Relaxed point defects in ZrSn2O6 (P42/mnm)

Each is one defect in a periodic cell, named by the atoms that it adds and removes. Nearby atoms may have rearranged, and its site needn't be the most stable one. Unless it was free, the lattice is the bulk crystal's, which may come from another functional.

One interstitial Sn atom (O48Sn17Zr8, charge +1, atomic moments summing to 0.8 μB), loosely relaxed in r2SCAN:
73
Lattice="9.6064 0 0 0 9.6064 0 0 0 9.6621" pbc="T T T"
O 1.504 1.515 0.049
O 8.184 8.08 0.028
O 8.511 1.028 1.27
O 1.128 8.554 1.373
Sn 7.192 2.529 1.505
Sn 2.469 7.024 1.505
Sn 2.509 2.554 1.557
O 5.77 3.892 1.628
O 1.028 3.98 1.581
O 3.917 5.673 1.593
O 8.634 5.674 1.62
Sn 7.169 7.106 1.559
O 5.767 8.641 1.594
O 3.886 0.964 1.661
Sn 8.541 0.303 3.196
O 6.569 1.268 3.172
O 1.499 1.87 3.189
O 8.213 3.252 3.185
O 3.476 3.388 3.185
Sn 0.016 4.778 3.198
Sn 4.847 4.828 3.212
O 6.246 6.233 3.196
O 1.459 6.285 3.157
O 8.003 7.99 3.184
O 3.296 8.121 3.189
Sn 1.531 9.435 3.227
Sn 4.869 9.564 3.207
O 3.89 0.934 4.766
O 5.739 3.919 4.837
O 1.047 4.032 4.845
O 3.918 5.673 4.846
O 8.673 5.664 4.821
O 5.775 8.683 4.826
Zr 7.191 2.534 4.926
Zr 2.525 2.561 4.866
Zr 2.355 6.947 4.922
Zr 7.185 7.118 4.884
O 8.499 0.963 5.138
O 1.057 8.539 5.063
O 1.484 1.502 6.37
O 6.151 1.548 6.45
O 3.448 8.04 6.404
O 8.2 8.099 6.428
Sn 4.791 9.596 6.413
O 3.407 3.366 6.532
O 8.165 3.37 6.483
Sn 0.005 4.799 6.462
Sn 4.842 4.814 6.479
O 6.252 6.272 6.502
Sn 0.049 9.597 6.46
O 1.495 6.191 6.563
O 3.781 0.854 8.012
O 8.677 0.909 8.018
Sn 7.219 2.34 8.04
Sn 2.378 2.359 8.043
O 0.928 3.812 8.027
O 5.826 3.869 8.008
O 3.894 5.744 8.041
O 8.677 5.779 8.012
Sn 2.485 7.249 8.045
O 1.032 8.693 8.014
O 5.819 8.741 8.019
Sn 7.249 7.259 8.051
Zr 4.811 0.013 9.644
O 6.174 1.582 9.631
O 3.388 3.322 9.577
O 8.118 3.385 9.575
Zr 0.011 4.822 9.617
Zr 4.864 4.779 9.587
O 1.539 6.223 9.559
O 6.283 6.286 9.599
Zr 0.065 9.583 9.632
O 3.46 8.044 9.655

O in place of one Zr atom (O49Sn16Zr7, charge +2), loosely relaxed in r2SCAN:
72
Lattice="9.6064 0 0 0 9.6064 0 0 0 9.6621" pbc="T T T"
O 3.205 3.224 0.002
O 8.109 3.338 0.004
Zr 4.735 4.848 0.02
O 1.522 6.221 0.006
O 6.248 6.241 0.011
O 3.349 8.093 0.002
O 8.078 8.154 0.013
Zr 4.805 9.579 0.011
O 3.82 0.935 1.618
Sn 7.179 2.411 1.612
O 0.926 3.803 1.635
O 5.706 3.835 1.612
O 8.673 5.724 1.624
Sn 2.387 7.196 1.609
Sn 7.226 7.211 1.598
O 5.725 8.656 1.642
O 8.63 1.019 1.689
Sn 2.419 2.415 1.686
O 3.836 5.723 1.664
O 1.009 8.638 1.679
Sn 9.604 9.575 3.129
O 1.47 1.435 3.193
O 6.249 1.452 3.222
O 3.365 3.349 3.237
O 8.125 3.345 3.226
Sn 4.845 4.789 3.236
Sn 9.593 4.789 3.23
O 1.479 6.196 3.213
O 6.286 6.253 3.191
O 3.363 8.132 3.204
O 8.141 8.136 3.209
Sn 4.793 9.603 3.232
O 3.898 0.933 4.849
O 8.73 0.888 4.846
Zr 2.391 2.394 4.818
Zr 7.239 2.358 4.849
O 0.895 3.845 4.835
O 3.926 5.737 4.823
O 8.67 5.712 4.846
Zr 2.411 7.166 4.821
Zr 7.196 7.201 4.836
O 0.949 8.644 4.758
O 5.723 8.68 4.84
O 5.765 3.863 4.857
O 1.46 1.431 6.444
O 3.36 3.363 6.403
Sn 4.819 4.827 6.432
Sn 9.599 4.791 6.442
Sn 0.092 9.497 6.387
O 6.337 1.402 6.54
O 8.157 3.288 6.521
O 1.458 6.246 6.451
O 6.283 6.271 6.49
O 3.349 8.137 6.457
O 8.13 8.194 6.473
Sn 4.805 9.595 6.453
O 3.825 0.943 8.042
Sn 2.427 2.439 7.955
O 0.953 3.854 8.015
O 3.828 5.724 8.021
O 8.666 5.729 8.041
O 0.955 8.606 7.959
O 5.728 8.645 8.049
Sn 7.114 2.493 8.1
O 5.657 3.871 8.055
Sn 2.396 7.198 8.063
Sn 7.233 7.215 8.08
O 8.968 1.058 8.239
O 0.086 0.643 9.309
O 1.168 1.477 9.512
O 6.269 1.481 9.654
Zr 0.016 4.804 9.66

O in place of one Zr atom (O49Sn16Zr7, charge -2), loosely relaxed in r2SCAN:
72
Lattice="9.6064 0 0 0 9.6064 0 0 0 9.6621" pbc="T T T"
O 3.219 3.251 0
O 8.105 3.362 0.027
Zr 4.718 4.846 0.03
O 1.555 6.188 -0.001
O 6.213 6.237 0.014
Zr 4.86 9.537 0.003
O 3.791 0.904 1.577
Sn 2.331 2.342 1.616
Sn 7.209 2.384 1.64
O 5.718 3.821 1.597
O 8.689 5.735 1.61
Sn 2.37 7.236 1.604
Sn 7.247 7.237 1.582
O 0.909 3.816 1.663
O 3.833 5.719 1.671
O 1.027 8.649 1.702
O 5.732 8.685 1.678
O 8.558 1.024 1.924
Sn 0.015 9.546 3.141
Sn 4.767 0.012 3.229
O 1.482 1.441 3.226
O 3.358 3.316 3.172
Sn 4.848 4.76 3.227
Sn 9.579 4.814 3.231
O 1.488 6.189 3.219
O 6.283 6.243 3.184
O 3.407 8.099 3.232
O 8.148 8.086 3.234
O 6.147 1.52 3.26
O 8.072 3.43 3.273
Zr 7.26 2.317 4.836
Zr 2.399 2.419 4.799
O 0.884 3.846 4.826
O 3.922 5.689 4.821
Zr 2.42 7.163 4.817
Zr 7.19 7.217 4.839
O 0.956 8.628 4.784
O 5.751 8.72 4.832
O 3.871 0.922 4.855
O 8.725 0.876 4.907
O 5.747 3.842 4.863
O 8.687 5.749 4.853
O 1.502 1.439 6.402
O 3.363 3.343 6.433
Sn 4.833 4.797 6.44
Sn 9.597 4.802 6.434
O 1.503 6.185 6.418
O 3.414 8.088 6.417
Sn 0.111 9.492 6.449
Sn 4.8 9.6 6.446
O 6.309 1.43 6.53
O 8.117 3.353 6.483
O 6.284 6.253 6.496
O 8.125 8.167 6.468
O 1.026 8.569 7.9
O 8.916 1.159 8.041
Sn 2.402 2.388 7.976
O 0.95 3.86 7.987
O 3.837 5.704 8.009
O 8.677 5.719 8.046
Sn 2.402 7.198 8.044
O 5.722 8.648 8.007
O 3.846 0.928 8.054
Sn 7.175 2.464 8.103
O 5.686 3.846 8.072
Sn 7.244 7.218 8.096
O 9.518 0.831 9.31
O 1.219 1.618 9.517
O 6.291 1.466 9.661
Zr 0.042 4.783 9.661
O 3.413 8.043 9.653
O 8.015 8.153 9.66

O in place of one Zr atom (O49Sn16Zr7, charge -4), loosely relaxed in r2SCAN:
72
Lattice="9.6064 0 0 0 9.6064 0 0 0 9.6621" pbc="T T T"
O 6.235 1.607 0.001
O 8.122 3.432 0.002
Zr 0.122 4.755 0.021
O 1.584 6.238 0.005
O 6.342 6.3 0.014
O 3.478 8.094 0.002
O 8.405 8.224 0.448
O 3.949 0.881 1.561
Sn 2.42 2.284 1.562
Sn 7.256 2.439 1.615
O 5.787 3.908 1.629
O 8.719 5.716 1.641
O 3.919 5.787 1.644
Sn 2.444 7.274 1.6
O 0.971 3.842 1.67
Sn 7.255 7.147 1.691
O 5.793 8.615 1.718
O 8.647 1.098 1.801
O 1.083 8.643 1.794
Sn 0.018 0.018 3.122
O 3.364 3.325 3.143
Sn 4.813 0.024 3.2
O 1.523 1.474 3.241
O 6.221 1.528 3.223
Sn 0.031 4.809 3.237
Sn 4.804 4.789 3.23
O 1.537 6.19 3.194
O 8.105 3.462 3.275
O 6.291 6.221 3.254
O 3.44 8.109 3.268
O 8.168 8.132 3.277
O 8.715 0.937 4.837
O 3.889 0.965 4.788
Zr 2.414 2.442 4.824
Zr 7.245 2.362 4.841
O 5.679 3.832 4.832
O 3.862 5.692 4.833
O 8.772 5.817 4.837
Zr 2.337 7.227 4.818
Zr 7.238 7.273 4.844
O 0.899 8.679 4.831
O 5.762 8.743 4.819
O 0.924 3.881 4.853
Sn 4.745 0.054 6.397
O 1.565 1.439 6.411
O 8.081 3.501 6.405
Sn 4.799 4.784 6.435
O 6.302 6.191 6.413
O 3.335 8.165 6.365
Sn 0.034 0.014 6.541
O 6.226 1.502 6.453
O 3.358 3.327 6.51
Sn 0.007 4.849 6.456
O 1.531 6.206 6.459
O 8.133 8.146 6.455
O 8.731 1.178 7.836
O 5.555 8.507 7.819
O 0.99 8.6 7.932
O 0.949 3.868 8
O 5.78 3.899 8.04
O 3.911 5.795 8.014
Sn 7.179 7.167 7.997
O 3.936 0.922 8.071
Sn 2.398 2.309 8.091
Sn 7.264 2.432 8.055
O 8.708 5.809 8.082
Sn 2.428 7.288 8.059
O 7.338 8.762 9.224
Zr 5.122 9.466 9.609
O 1.477 1.551 9.658
O 3.36 3.384 9.66
Zr 4.799 4.82 9.661

O in place of one Zr atom (O49Sn16Zr7, charge +1, atomic moments summing to 0.9 μB), loosely relaxed in r2SCAN:
72
Lattice="9.6064 0 0 0 9.6064 0 0 0 9.6621" pbc="T T T"
O 6.321 1.434 0.01
O 3.215 3.25 0.002
O 8.084 3.358 0.023
Zr 4.718 4.871 0.009
O 1.525 6.208 0.007
O 6.25 6.267 0.008
O 3.344 8.082 0.002
Zr 4.807 9.554 0.007
O 8.059 8.21 0.051
O 3.819 0.932 1.599
Sn 7.11 2.452 1.61
O 0.93 3.813 1.643
O 5.672 3.863 1.609
O 8.678 5.73 1.622
Sn 2.36 7.202 1.61
Sn 7.211 7.186 1.622
O 0.941 8.637 1.633
O 5.732 8.654 1.647
Sn 2.392 2.393 1.66
O 3.83 5.735 1.663
O 8.761 1.214 1.819
O 1.483 1.406 3.199
O 6.234 1.456 3.205
O 3.351 3.338 3.216
O 8.14 3.311 3.2
Sn 4.812 4.79 3.242
Sn 9.599 4.792 3.229
O 1.471 6.214 3.225
O 6.271 6.243 3.206
O 3.334 8.144 3.2
O 8.124 8.152 3.209
Sn 0.041 9.518 3.192
Sn 4.782 9.598 3.228
O 3.906 0.93 4.849
O 8.735 0.888 4.842
Zr 7.224 2.328 4.846
Zr 2.393 2.385 4.815
O 0.892 3.839 4.833
O 5.766 3.853 4.84
O 3.927 5.727 4.84
O 8.662 5.706 4.836
Zr 2.428 7.169 4.833
Zr 7.191 7.202 4.844
O 0.946 8.632 4.812
O 5.719 8.678 4.838
O 1.501 1.413 6.432
O 3.368 3.354 6.403
Sn 4.839 4.8 6.436
Sn 9.592 4.795 6.437
O 1.455 6.244 6.448
Sn 0.071 9.53 6.419
O 6.344 1.397 6.535
O 8.14 3.303 6.501
O 6.29 6.256 6.491
O 3.35 8.132 6.469
O 8.12 8.188 6.471
Sn 4.804 9.587 6.456
Sn 2.434 2.429 7.958
O 0.953 3.857 8.001
O 3.832 5.716 8.005
O 0.878 8.524 7.959
O 5.745 8.639 8.048
O 3.855 0.944 8.051
O 8.961 1.102 8.116
Sn 7.153 2.468 8.106
O 5.671 3.845 8.072
O 8.673 5.736 8.052
Sn 2.393 7.187 8.063
Sn 7.247 7.211 8.079
O 0.12 0.652 9.232
O 1.218 1.533 9.487
Zr 0.025 4.779 9.66

O in place of one Zr atom (O49Sn16Zr7, charge -1, atomic moments summing to 0.9 μB), loosely relaxed in r2SCAN:
72
Lattice="9.6064 0 0 0 9.6064 0 0 0 9.6621" pbc="T T T"
O 6.278 1.474 0
O 3.206 3.241 0.002
O 8.104 3.359 0.021
Zr 0.021 4.818 0.002
Zr 4.708 4.867 0.027
O 1.545 6.203 -0.001
O 6.211 6.239 0.01
Zr 4.838 9.545 0.005
O 3.802 0.919 1.598
Sn 2.367 2.374 1.65
Sn 7.185 2.411 1.626
O 0.912 3.809 1.644
O 5.7 3.83 1.603
O 8.679 5.727 1.627
Sn 2.364 7.238 1.611
Sn 7.243 7.239 1.577
O 3.823 5.725 1.673
O 1.024 8.658 1.675
O 5.728 8.681 1.664
O 8.603 1.035 1.785
Sn 0.027 9.545 3.116
Sn 4.779 0.001 3.231
O 1.47 1.452 3.22
O 6.206 1.483 3.238
O 3.36 3.334 3.2
Sn 4.846 4.78 3.231
Sn 9.586 4.801 3.231
O 1.481 6.192 3.22
O 6.283 6.254 3.183
O 3.398 8.106 3.234
O 8.138 8.122 3.222
O 8.096 3.384 3.255
Zr 7.25 2.326 4.846
Zr 2.396 2.41 4.809
O 0.888 3.846 4.833
O 3.927 5.702 4.826
Zr 2.421 7.16 4.818
Zr 7.194 7.214 4.832
O 0.955 8.633 4.772
O 5.745 8.712 4.838
O 3.89 0.936 4.852
O 8.732 0.878 4.858
O 5.759 3.849 4.861
O 8.674 5.725 4.852
O 1.476 1.445 6.416
O 3.359 3.352 6.426
Sn 4.831 4.81 6.44
Sn 9.6 4.795 6.441
O 1.484 6.205 6.433
O 3.386 8.106 6.427
Sn 0.106 9.493 6.413
O 6.328 1.416 6.542
O 8.146 3.306 6.508
O 6.285 6.264 6.493
O 8.126 8.184 6.461
Sn 4.798 9.596 6.451
O 1.002 8.597 7.914
O 3.832 0.936 8.05
Sn 2.407 2.407 7.97
O 0.946 3.849 8.011
O 3.827 5.712 8.008
O 8.666 5.716 8.035
Sn 2.392 7.207 8.049
O 5.715 8.651 8.018
Sn 7.15 2.477 8.113
O 5.67 3.854 8.068
Sn 7.241 7.228 8.091
O 8.936 1.101 8.151
O 0.021 0.691 9.331
O 1.217 1.539 9.532
O 3.393 8.055 9.654
O 8.043 8.133 9.658

O in place of one Zr atom (O49Sn16Zr7, charge -3, atomic moments summing to 0.9 μB), loosely relaxed in r2SCAN:
72
Lattice="9.6064 0 0 0 9.6064 0 0 0 9.6621" pbc="T T T"
O 1.474 1.573 0
Zr 0.051 4.789 0.016
Zr 4.811 4.83 -0.001
O 1.559 6.231 0.01
O 6.368 6.395 0
O 3.431 8.083 0.001
O 8.675 7.969 0.428
O 3.893 0.91 1.608
Sn 2.38 2.344 1.567
Sn 7.247 2.403 1.61
O 5.797 3.908 1.623
O 3.905 5.777 1.637
Sn 2.419 7.242 1.61
O 5.822 8.679 1.646
O 0.956 3.883 1.655
O 8.662 5.71 1.664
Sn 7.226 7.18 1.701
O 8.579 0.989 1.765
O 1.087 8.658 1.787
Sn 0.012 0.026 3.131
Sn 4.823 0.021 3.215
O 1.484 1.505 3.23
O 6.194 1.536 3.229
O 3.357 3.327 3.155
Sn 0.021 4.807 3.242
Sn 4.798 4.781 3.229
O 1.511 6.215 3.219
O 6.249 6.248 3.233
O 3.457 8.105 3.237
O 8.127 3.414 3.251
O 8.165 8.121 3.263
O 3.862 0.924 4.813
O 8.705 0.925 4.84
Zr 2.401 2.416 4.83
Zr 7.251 2.371 4.836
O 0.926 3.882 4.846
O 5.713 3.869 4.834
O 3.864 5.699 4.827
O 8.718 5.766 4.837
Zr 2.375 7.249 4.824
Zr 7.223 7.238 4.831
O 0.936 8.712 4.823
O 5.769 8.738 4.825
Sn 4.786 0.035 6.419
O 1.501 1.486 6.432
O 6.196 1.528 6.442
O 8.113 3.446 6.428
Sn 0.011 4.837 6.444
Sn 4.788 4.79 6.432
O 1.519 6.214 6.433
O 6.254 6.241 6.428
O 3.41 8.126 6.41
O 8.147 8.136 6.403
Sn 0.032 0.005 6.528
O 3.351 3.332 6.506
O 8.629 1.058 7.868
O 1.001 8.606 7.918
O 3.879 0.929 8.042
O 0.94 3.897 8.018
O 5.787 3.917 8.036
O 3.897 5.788 8.025
O 8.689 5.804 8.048
Sn 7.202 7.2 7.961
O 5.713 8.644 7.957
Sn 2.368 2.357 8.094
Sn 7.235 2.421 8.051
Sn 2.399 7.253 8.054
O 7.873 8.717 9.231
Zr 4.881 9.585 9.643
O 6.233 1.558 9.651
O 3.391 3.387 9.661
O 8.107 3.404 9.659

O in place of one Sn atom (O49Sn15Zr8, charge -2), loosely relaxed in r2SCAN:
72
Lattice="9.6064 0 0 0 9.6064 0 0 0 9.6621" pbc="T T T"
O 6.315 6.285 0.024
O 8.178 8.092 0.016
Zr 0.085 0.001 0.195
O 8.548 1.077 1.301
O 1.04 8.561 1.51
O 3.888 0.947 1.628
Sn 2.413 2.427 1.603
Sn 7.188 2.436 1.564
O 0.933 3.893 1.586
O 3.898 5.745 1.584
Sn 2.428 7.183 1.586
Sn 7.238 7.265 1.614
O 5.809 8.721 1.611
O 5.77 3.902 1.661
O 8.693 5.812 1.674
O 1.499 1.556 3.14
O 6.226 1.497 3.191
O 8.161 3.349 3.197
O 3.379 3.377 3.207
Sn 0.034 4.799 3.222
Sn 4.774 4.844 3.213
O 1.52 6.21 3.211
O 6.311 6.311 3.18
O 3.428 8.105 3.172
Sn 4.814 9.601 3.216
O 8.093 8.26 3.406
O 8.784 0.003 3.568
Zr 2.289 2.258 4.746
O 8.434 0.629 4.809
O 3.88 0.883 4.83
Zr 7.155 2.453 4.777
O 0.918 3.862 4.82
O 5.771 3.944 4.819
O 8.677 5.709 4.832
O 3.957 5.788 4.832
Zr 2.368 7.296 4.804
O 5.732 8.666 4.836
Zr 7.124 7.108 4.929
O 1.073 8.666 5.091
O 6.257 1.475 6.415
O 3.327 3.33 6.42
O 8.205 3.284 6.4
Sn 0.041 4.789 6.43
Sn 4.736 4.79 6.434
Sn 4.823 9.592 6.439
O 1.395 1.493 6.466
O 1.535 6.191 6.452
O 6.225 6.251 6.543
O 3.454 8.076 6.493
O 8.139 8.086 6.475
Sn 0.025 9.527 6.509
O 3.843 0.929 7.992
O 8.658 0.897 8.015
Sn 2.402 2.42 8.021
Sn 7.249 2.37 8.022
O 5.771 3.857 7.965
O 8.68 5.755 7.991
Sn 2.419 7.198 8.047
O 0.924 3.855 8.054
O 3.87 5.713 8.063
Sn 7.226 7.222 8.092
O 0.97 8.634 8.088
O 5.811 8.717 8.054
Zr 4.776 0.042 9.647
O 1.552 1.498 9.632
O 6.161 1.602 9.598
O 3.371 3.321 9.648
O 8.035 3.462 9.598
Zr 4.878 4.761 9.627
O 1.534 6.212 9.626
O 3.423 8.082 9.63
Zr 9.592 4.847 9.657

O in place of one Sn atom (O49Sn15Zr8, charge -4), loosely relaxed in r2SCAN:
72
Lattice="9.6064 0 0 0 9.6064 0 0 0 9.6621" pbc="T T T"
O 6.31 1.475 0.025
O 3.324 3.33 0.01
Zr 4.835 9.573 0
Zr 9.594 9.583 0.248
O 8.939 1.616 1.37
O 1.168 8.587 1.39
O 3.911 0.934 1.601
Sn 2.395 2.369 1.612
Sn 7.146 2.513 1.602
O 0.96 3.88 1.619
O 5.688 3.888 1.62
O 3.871 5.723 1.644
O 8.671 5.7 1.61
Sn 2.464 7.169 1.596
Sn 7.206 7.171 1.622
O 5.729 8.625 1.634
O 8.437 0.303 1.953
Sn 4.821 0.001 3.217
O 1.564 1.474 3.172
O 6.224 1.513 3.169
O 3.359 3.347 3.208
O 8.086 3.432 3.223
Sn 0.009 4.804 3.222
O 1.484 6.228 3.19
O 6.224 6.206 3.213
O 8.12 7.946 3.195
O 3.407 8.12 3.21
Sn 4.781 4.785 3.282
O 3.89 0.885 4.837
Zr 2.287 2.254 4.771
Zr 7.287 2.318 4.824
O 0.891 3.829 4.825
Zr 2.329 7.276 4.814
Zr 7.31 7.269 4.789
O 5.785 8.731 4.826
O 5.724 3.842 4.858
O 3.862 5.726 4.863
O 8.741 5.731 4.851
O 8.63 1.003 5.119
O 1.004 8.604 5.124
Sn 0.022 4.781 6.441
Sn 4.796 4.773 6.426
Sn 4.828 9.596 6.443
O 1.493 1.436 6.51
O 6.209 1.497 6.494
O 3.336 3.32 6.455
O 8.101 3.417 6.483
O 1.518 6.177 6.479
O 6.265 6.228 6.468
O 3.425 8.109 6.482
O 8.136 8.122 6.497
Sn 9.605 9.593 6.522
Sn 2.433 2.386 8.049
O 0.919 3.804 8.038
O 3.855 5.729 8.018
O 8.724 5.767 8.023
Sn 2.386 7.221 8.042
Sn 7.212 7.166 8.042
O 5.803 8.68 8.029
O 3.893 0.918 8.051
O 8.672 0.946 8.117
Sn 7.23 2.392 8.053
O 5.707 3.827 8.059
O 0.93 8.637 8.115
O 1.559 1.455 9.632
O 7.995 3.513 9.601
Zr 4.765 4.826 9.635
O 1.568 6.18 9.63
O 3.485 8.012 9.609
O 8.12 8.048 9.648
Zr 0.023 4.799 9.653
O 6.268 6.265 9.661

O in place of one Sn atom (O49Sn15Zr8, charge -1, atomic moments summing to 0.9 μB), loosely relaxed in r2SCAN:
72
Lattice="9.6064 0 0 0 9.6064 0 0 0 9.6621" pbc="T T T"
O 8.156 8.105 0.021
Zr 0.075 9.603 0.224
O 8.527 1.013 1.452
O 1.022 8.558 1.517
O 3.894 0.947 1.616
Sn 2.414 2.425 1.604
Sn 7.178 2.442 1.565
O 0.94 3.9 1.597
O 3.907 5.754 1.586
Sn 2.434 7.183 1.592
Sn 7.196 7.209 1.561
O 5.819 8.707 1.628
O 5.773 3.918 1.656
O 8.687 5.815 1.662
O 1.5 1.552 3.145
Sn 4.808 0 3.216
O 6.227 1.503 3.194
O 3.381 3.375 3.204
O 8.152 3.363 3.19
Sn 0.032 4.811 3.22
Sn 4.762 4.851 3.21
O 1.512 6.229 3.212
O 6.327 6.332 3.18
O 3.414 8.116 3.175
O 8.14 8.348 3.399
O 8.858 9.554 3.544
O 8.471 0.618 4.707
Zr 2.285 2.266 4.745
O 3.88 0.887 4.828
Zr 7.137 2.488 4.774
O 0.91 3.872 4.817
O 5.775 3.964 4.813
O 8.673 5.741 4.822
O 3.963 5.799 4.832
Zr 2.362 7.305 4.814
O 5.741 8.669 4.828
Zr 7.091 7.098 4.954
O 1.034 8.678 5.063
O 6.283 1.462 6.398
O 3.326 3.321 6.425
O 8.201 3.292 6.396
Sn 0.04 4.803 6.425
Sn 4.722 4.78 6.434
Sn 4.819 9.603 6.435
O 1.387 1.478 6.467
O 1.521 6.214 6.457
O 6.227 6.243 6.543
O 3.432 8.1 6.492
O 8.14 8.104 6.462
Sn 0.055 9.505 6.554
O 3.852 0.934 8.005
O 8.659 0.89 8.02
Sn 2.396 2.407 8.022
Sn 7.252 2.365 8.018
O 5.77 3.845 7.965
O 0.931 3.859 8.04
O 8.676 5.756 7.997
O 5.804 8.707 8.037
O 3.867 5.713 8.051
Sn 2.427 7.196 8.052
Sn 7.237 7.233 8.087
O 0.974 8.624 8.126
Zr 4.791 0.03 9.646
O 1.515 1.508 9.642
O 6.196 1.576 9.606
O 3.358 3.316 9.646
O 8.083 3.404 9.611
Zr 0.011 4.83 9.649
Zr 4.848 4.75 9.617
O 1.546 6.209 9.636
O 6.298 6.266 9.645
O 3.422 8.083 9.641

O in place of one Sn atom (O49Sn15Zr8, charge -3, atomic moments summing to 0.9 μB), loosely relaxed in r2SCAN:
72
Lattice="9.6064 0 0 0 9.6064 0 0 0 9.6621" pbc="T T T"
Zr 0.004 9.596 0.286
O 8.542 1.035 1.519
O 1.06 8.548 1.485
O 3.862 0.909 1.568
Sn 2.406 2.383 1.603
Sn 7.168 2.426 1.558
O 0.941 3.853 1.606
O 5.753 3.888 1.603
O 3.878 5.722 1.589
O 8.665 5.688 1.579
Sn 2.44 7.166 1.577
Sn 7.199 7.165 1.57
O 5.757 8.667 1.607
O 6.094 1.578 3.144
O 8.11 7.977 3.128
O 1.547 1.512 3.176
O 3.376 3.353 3.187
O 8.114 3.389 3.184
Sn 0.014 4.798 3.201
Sn 4.769 4.817 3.23
O 1.497 6.207 3.179
O 6.231 6.214 3.174
O 3.395 8.107 3.182
Sn 4.79 9.604 3.19
O 8.413 0.677 4.053
Zr 7.318 7.282 4.732
O 3.87 0.873 4.823
Zr 2.304 2.278 4.767
Zr 7.157 2.434 4.754
O 0.893 3.839 4.816
O 5.731 3.876 4.819
O 3.87 5.735 4.835
O 8.733 5.733 4.817
Zr 2.321 7.276 4.8
O 5.786 8.73 4.784
O 0.976 8.622 5.074
O 8.934 1.266 5.167
O 6.295 1.433 6.398
O 3.363 3.338 6.444
O 8.087 3.42 6.442
Sn 0.013 4.791 6.422
Sn 4.799 4.811 6.411
O 6.28 6.25 6.431
O 8.155 8.185 6.446
Sn 4.82 9.581 6.409
O 1.525 1.415 6.517
O 1.507 6.194 6.467
O 3.409 8.099 6.465
Sn 0.134 9.496 6.628
O 3.891 0.921 8.008
Sn 2.444 2.4 8.038
Sn 7.25 2.365 8.006
O 0.928 3.814 8.002
O 5.745 3.825 7.997
O 3.888 5.719 8.024
O 8.708 5.771 8.011
Sn 2.434 7.168 8.042
Sn 7.22 7.196 8.003
O 5.783 8.671 7.994
O 8.704 0.924 8.054
O 0.999 8.591 8.183
O 1.499 1.498 9.642
O 6.221 1.523 9.589
O 8.08 3.384 9.598
Zr 0.023 4.779 9.633
Zr 4.835 4.768 9.622
O 1.57 6.157 9.626
O 6.282 6.265 9.615
O 3.446 8.034 9.62
O 8.103 8.106 9.626
Zr 4.826 9.579 9.634
O 3.34 3.319 9.658

Zr in place of one O atom (O47Sn16Zr9, charge +2), loosely relaxed in r2SCAN:
72
Lattice="9.6064 0 0 0 9.6064 0 0 0 9.6621" pbc="T T T"
O 8.264 7.992 0.006
O 3.336 3.241 0.072
O 8.417 0.939 1.278
Sn 7.152 2.499 1.53
Sn 2.421 7.055 1.53
O 5.814 8.647 1.495
O 0.902 4.023 1.556
O 3.912 5.74 1.592
Sn 7.186 7.167 1.574
O 1.192 8.738 1.634
Sn 2.247 2.513 1.687
O 5.798 3.96 1.696
O 8.584 5.713 1.676
O 3.8 0.68 1.811
Zr 2.103 0.098 3.239
Sn 9.008 0.438 3.18
O 6.426 1.393 3.168
O 8.22 3.21 3.207
O 3.432 3.486 3.196
Sn 9.574 4.784 3.198
Sn 4.853 4.929 3.237
O 1.439 6.266 3.157
O 3.401 8.048 3.243
O 8.034 8.245 3.162
Sn 5.096 9.469 3.183
O 6.24 6.38 3.262
O 3.692 0.875 4.628
O 0.994 3.935 4.803
O 8.704 5.712 4.813
Zr 7.107 2.463 4.9
Zr 2.691 2.801 4.94
O 5.678 3.92 4.856
O 3.805 5.624 4.894
Zr 2.296 6.992 4.897
Zr 7.341 7.283 4.872
O 5.778 8.74 4.9
O 1.169 8.767 4.873
O 8.396 0.861 5.093
O 1.493 1.604 6.324
Sn 0.084 0.08 6.434
O 8.133 3.318 6.449
Sn 9.569 4.756 6.45
O 6.267 6.379 6.426
O 3.401 8.041 6.407
Sn 4.726 9.585 6.437
O 6.061 1.545 6.46
Sn 4.889 4.92 6.505
O 1.418 6.22 6.526
O 8.268 8.134 6.485
O 3.444 3.419 6.635
O 3.734 0.882 7.986
O 8.653 0.918 8.043
Sn 7.175 2.345 8.047
O 5.816 3.913 8.01
O 8.596 5.743 7.951
Sn 2.435 7.222 8.043
O 1.03 8.73 7.971
Sn 2.333 2.406 8.087
O 0.906 3.874 8.057
O 3.868 5.752 8.093
Sn 7.201 7.27 8.058
O 5.76 8.744 8.065
Zr 4.697 0.061 9.646
O 1.443 1.469 9.635
O 6.062 1.645 9.648
O 8.071 3.378 9.6
Zr 4.837 4.717 9.645
Zr 9.482 4.898 9.605
O 1.407 6.331 9.597
O 6.294 6.254 9.625
Zr 0.056 9.546 9.634
O 3.345 8.095 9.655
